Relaxed structures: P42/mnm MgF2(101) on I4/mmm Bi2O2Se(112)

3 cells of MgF2(101) on 2 of Bi2O2Se(112), with [10-1] along [1-10]; the film is strained by +0.0% and −2.6% in the plane and +1.2% along its normal. The learned potential PET-MAD placed the film on the substrate, for up to three pairs of terminations. DFT then relaxed up to 6 Å on each side of the interface, with the rest of the substrate held and the rest of the film rigid, and the same atoms of each slab alone.

The interface (36 Bi, 96 F, 48 Mg, 36 O and 18 Se atoms), relaxed in r2SCAN+rVV10:
234
Lattice="5.4935 0 0 0 13.4016 0 0 0 56" pbc="T T F"
Bi 2.745 0.804 6.82
Bi 2.745 7.505 6.82
Se 5.486 2.231 7.181
O 1.435 5.794 7.158
O 4.054 5.794 7.157
Se 5.486 8.931 7.181
O 1.435 12.495 7.158
O 4.054 12.495 7.157
Bi 2.744 4.15 7.792
Bi 2.744 10.851 7.792
Bi 5.492 6.309 8.743
Bi 5.492 13.009 8.743
Se 2.746 1.183 9.545
Se 2.746 7.884 9.545
O 1.396 4.517 9.563
O 4.093 4.517 9.56
O 1.396 11.218 9.563
O 4.093 11.218 9.56
Bi 0.001 2.854 10.246
Bi 0.001 9.555 10.246
Bi 2.747 5.119 11.342
Bi 2.747 11.819 11.342
Se 0 0.055 12.077
O 1.373 3.405 12.077
O 4.12 3.405 12.077
Se 0 6.756 12.077
O 1.373 10.106 12.077
O 4.12 10.106 12.077
Bi 2.747 1.692 12.813
Bi 2.747 8.393 12.813
Bi 0 3.993 13.847
Bi 0 10.693 13.847
O 1.373 2.279 14.583
O 4.12 2.279 14.583
Se 2.747 5.63 14.583
O 1.373 8.98 14.583
O 4.12 8.98 14.583
Se 2.747 12.33 14.583
Bi 0 0.566 15.319
Bi 0 7.267 15.319
Bi 2.747 2.867 16.352
Bi 2.747 9.568 16.352
O 1.373 1.153 17.088
O 4.12 1.153 17.088
Se 0 4.504 17.088
O 1.373 7.854 17.088
O 4.12 7.854 17.088
Se 0 11.204 17.088
Bi 2.747 6.141 17.824
Bi 2.747 12.842 17.824
Bi 0 1.741 18.858
Bi 0 8.441 18.858
O 1.373 0.027 19.593
O 4.12 0.027 19.593
Se 2.747 3.378 19.593
O 1.373 6.728 19.593
O 4.12 6.728 19.593
Se 2.747 10.079 19.593
Bi 0 5.015 20.329
Bi 0 11.716 20.329
Bi 2.747 0.615 21.363
Bi 2.747 7.316 21.363
Se 0 2.252 22.099
O 1.373 5.602 22.099
O 4.12 5.602 22.099
Se 0 8.953 22.099
O 1.373 12.303 22.099
O 4.12 12.303 22.099
Bi 2.737 3.929 22.845
Bi 2.756 10.631 22.805
Bi 5.476 6.182 23.898
Bi 0.015 12.854 23.959
Se 2.748 1.114 24.572
O 1.387 4.512 24.641
O 4.084 4.538 24.625
O 1.411 11.185 24.601
O 4.115 11.17 24.61
Se 2.765 7.778 24.679
Bi 5.443 2.744 25.381
Bi 0.031 9.412 25.494
Bi 2.775 11.585 26.348
Bi 2.696 4.859 26.434
Se 0.025 0.051 26.906
O 3.997 3.179 26.944
O 1.365 3.19 27.025
O 1.483 9.966 27.014
O 4.093 9.98 27.074
Bi 2.66 1.482 27.285
Se 0.021 6.821 27.3
Bi 2.805 8.256 27.451
F 4.186 4.141 29.73
F 1.516 4.683 29.669
F 1.539 9.159 29.717
F 1.44 0.321 29.797
F 4.174 8.724 29.756
F 4.099 13.082 29.791
Mg 0.275 7.821 30.329
Mg 0.288 3.446 30.442
Mg 3.032 5.412 30.522
Mg 0.235 12.412 30.49
Mg 3.011 0.995 30.621
Mg 3.019 9.988 30.583
F 4.674 1.947 31.212
F 1.917 2.495 31.222
F 4.646 6.414 31.172
F 1.913 6.911 31.155
F 4.651 10.924 31.238
F 1.881 11.441 31.191
F 0.364 8.641 32.211
F 0.377 4.214 32.27
F 3.122 4.698 32.329
F 3.103 9.175 32.333
F 0.378 13.145 32.318
F 3.125 0.227 32.38
Mg 1.958 3.333 33.05
Mg 4.724 5.59 33.026
Mg 1.95 7.771 33.004
Mg 4.737 10.011 33.035
Mg 4.734 1.125 33.061
Mg 1.964 12.235 33.057
F 0.816 1.983 33.84
F 3.554 2.457 33.825
F 0.812 6.436 33.82
F 3.552 6.923 33.81
F 0.817 10.883 33.818
F 3.564 11.368 33.829
F 4.774 0.217 34.836
F 2.026 4.205 34.837
F 4.777 4.68 34.819
F 2.02 8.661 34.821
F 4.785 9.133 34.822
F 2.017 13.123 34.84
Mg 0.866 1.089 35.615
Mg 3.612 3.322 35.615
Mg 0.866 5.556 35.615
Mg 3.612 7.79 35.615
Mg 0.866 10.023 35.615
Mg 3.612 12.257 35.615
F 2.451 1.975 36.397
F 5.199 2.434 36.401
F 2.451 6.443 36.397
F 5.199 6.901 36.401
F 2.451 10.91 36.397
F 5.199 11.368 36.401
F 0.947 0.202 37.39
F 3.693 4.211 37.387
F 0.947 4.669 37.39
F 3.693 8.678 37.387
F 0.947 9.136 37.39
F 3.693 13.145 37.387
Mg 2.532 1.089 38.172
Mg 5.279 3.322 38.171
Mg 2.532 5.556 38.172
Mg 5.279 7.79 38.171
Mg 2.532 10.023 38.172
Mg 5.279 12.257 38.171
F 4.118 1.975 38.953
F 1.372 2.434 38.957
F 4.118 6.443 38.953
F 1.372 6.901 38.957
F 4.118 10.91 38.953
F 1.372 11.368 38.957
F 2.614 0.202 39.947
F 5.359 4.211 39.943
F 2.614 4.669 39.947
F 5.359 8.678 39.943
F 2.614 9.136 39.947
F 5.359 13.145 39.943
Mg 4.199 1.089 40.728
Mg 1.452 3.322 40.727
Mg 4.199 5.556 40.728
Mg 1.452 7.79 40.727
Mg 4.199 10.023 40.728
Mg 1.452 12.257 40.727
F 0.291 1.975 41.51
F 3.039 2.434 41.513
F 0.291 6.443 41.51
F 3.039 6.901 41.513
F 0.291 10.91 41.51
F 3.039 11.368 41.513
F 4.28 0.202 42.503
F 1.533 4.211 42.499
F 4.28 4.669 42.503
F 1.533 8.678 42.499
F 4.28 9.136 42.503
F 1.533 13.145 42.499
Mg 0.372 1.089 43.284
Mg 3.119 3.322 43.284
Mg 0.372 5.556 43.284
Mg 3.119 7.79 43.284
Mg 0.372 10.023 43.284
Mg 3.119 12.257 43.284
F 1.958 1.975 44.066
F 4.706 2.434 44.07
F 1.958 6.443 44.066
F 4.706 6.901 44.07
F 1.958 10.91 44.066
F 4.706 11.368 44.07
F 0.431 0.205 45.065
F 3.181 4.207 45.064
F 0.431 4.672 45.065
F 3.181 8.675 45.064
F 0.431 9.139 45.065
F 3.181 13.142 45.064
Mg 2.015 1.067 45.851
Mg 4.761 3.342 45.853
Mg 2.015 5.534 45.851
Mg 4.761 7.809 45.853
Mg 2.015 10.002 45.851
Mg 4.761 12.276 45.853
F 3.6 1.973 46.585
F 0.854 2.435 46.586
F 3.6 6.44 46.585
F 0.854 6.902 46.586
F 3.6 10.907 46.585
F 0.854 11.37 46.586
F 2.082 0.214 47.694
F 4.829 4.193 47.694
F 2.082 4.682 47.694
F 4.829 8.66 47.694
F 2.082 9.149 47.694
F 4.829 13.127 47.694
Mg 3.705 1.214 48.387
Mg 0.96 3.192 48.386
Mg 3.705 5.682 48.387
Mg 0.96 7.659 48.386
Mg 3.705 10.149 48.387
Mg 0.96 12.126 48.386
F 5.245 1.958 49.196
F 2.502 2.455 49.196
F 5.245 6.426 49.196
F 2.502 6.922 49.196
F 5.245 10.893 49.196
F 2.502 11.389 49.196

The strained slab of P42/mnm MgF2(101) alone (96 F and 48 Mg atoms), relaxed in r2SCAN+rVV10:
144
Lattice="5.4935 0 0 0 13.4016 0 0 0 33.6" pbc="T T F"
F 1.479 0.224 7.056
F 4.226 4.181 7.056
F 1.479 4.691 7.056
F 4.226 8.648 7.056
F 1.479 9.158 7.056
F 4.226 13.116 7.056
Mg 3.027 0.958 7.852
Mg 0.281 3.447 7.852
Mg 3.027 5.425 7.852
Mg 0.281 7.914 7.852
Mg 3.027 9.893 7.852
Mg 0.28 12.381 7.852
F 4.657 1.956 8.55
F 1.91 2.449 8.55
F 4.657 6.423 8.55
F 1.91 6.916 8.55
F 4.657 10.89 8.55
F 1.91 11.383 8.55
F 3.138 0.205 9.655
F 0.392 4.2 9.655
F 3.138 4.672 9.656
F 0.392 8.667 9.656
F 3.138 9.139 9.656
F 0.392 13.134 9.656
Mg 4.727 1.106 10.389
Mg 1.98 3.298 10.389
Mg 4.728 5.574 10.389
Mg 1.981 7.765 10.389
Mg 4.728 10.041 10.389
Mg 1.98 12.232 10.389
F 0.815 1.968 11.181
F 3.562 2.436 11.18
F 0.815 6.435 11.181
F 3.562 6.903 11.181
F 0.815 10.902 11.181
F 3.562 11.371 11.18
F 4.781 0.206 12.178
F 2.034 4.198 12.177
F 4.781 4.673 12.178
F 2.034 8.664 12.178
F 4.781 9.14 12.178
F 2.034 13.132 12.177
Mg 0.871 1.085 12.967
Mg 3.617 3.319 12.967
Mg 0.871 5.552 12.967
Mg 3.617 7.786 12.967
Mg 0.871 10.019 12.967
Mg 3.617 12.253 12.967
F 2.456 1.971 13.749
F 2.456 6.439 13.749
F 2.456 10.906 13.749
F 5.204 2.43 13.753
F 5.204 6.897 13.753
F 5.204 11.364 13.753
F 0.952 0.198 14.742
F 3.698 4.207 14.739
F 0.952 4.665 14.742
F 3.698 8.674 14.739
F 0.952 9.133 14.742
F 3.698 13.142 14.739
Mg 2.537 1.085 15.524
Mg 5.284 3.319 15.523
Mg 2.537 5.552 15.524
Mg 5.284 7.786 15.523
Mg 2.537 10.019 15.524
Mg 5.284 12.253 15.523
F 4.123 1.971 16.305
F 1.377 2.43 16.309
F 4.123 6.439 16.305
F 1.377 6.897 16.309
F 4.123 10.906 16.305
F 1.377 11.364 16.309
F 2.619 0.198 17.298
F 5.364 4.207 17.295
F 2.619 4.665 17.298
F 5.364 8.674 17.295
F 2.619 9.133 17.298
F 5.364 13.142 17.295
Mg 4.204 1.085 18.08
Mg 1.457 3.319 18.079
Mg 4.204 5.552 18.08
Mg 1.457 7.786 18.079
Mg 4.204 10.019 18.08
Mg 1.457 12.253 18.079
F 0.296 1.971 18.862
F 3.044 2.43 18.865
F 0.296 6.439 18.862
F 3.044 6.897 18.865
F 0.296 10.906 18.862
F 3.044 11.364 18.865
F 4.285 0.198 19.855
F 1.538 4.207 19.851
F 4.285 4.665 19.855
F 1.538 8.674 19.851
F 4.285 9.133 19.855
F 1.538 13.142 19.851
Mg 0.377 1.085 20.636
Mg 3.124 3.319 20.636
Mg 0.377 5.552 20.636
Mg 3.124 7.786 20.636
Mg 0.377 10.019 20.636
Mg 3.124 12.253 20.636
F 1.963 1.971 21.418
F 4.711 2.43 21.422
F 1.963 6.439 21.418
F 4.711 6.897 21.422
F 1.963 10.906 21.418
F 4.711 11.364 21.422
F 0.436 0.201 22.417
F 3.186 4.203 22.416
F 0.436 4.668 22.417
F 3.186 8.671 22.416
F 0.436 9.135 22.417
F 3.186 13.138 22.416
Mg 2.019 1.063 23.203
Mg 4.766 3.338 23.205
Mg 2.019 5.53 23.203
Mg 4.766 7.805 23.205
Mg 2.019 9.998 23.203
Mg 4.766 12.272 23.205
F 3.605 1.969 23.937
F 0.859 2.431 23.938
F 3.605 6.436 23.937
F 0.859 6.898 23.938
F 3.605 10.903 23.937
F 0.859 11.366 23.938
F 2.086 0.21 25.046
F 4.834 4.189 25.046
F 2.086 4.678 25.046
F 4.834 8.656 25.046
F 2.086 9.145 25.046
F 4.834 13.123 25.046
Mg 3.709 1.21 25.739
Mg 0.965 3.188 25.738
Mg 3.709 5.678 25.739
Mg 0.965 7.655 25.738
Mg 3.709 10.145 25.739
Mg 0.965 12.122 25.738
F 5.25 1.954 26.548
F 2.506 2.451 26.548
F 5.25 6.422 26.548
F 2.506 6.918 26.548
F 5.25 10.889 26.548
F 2.506 11.385 26.548
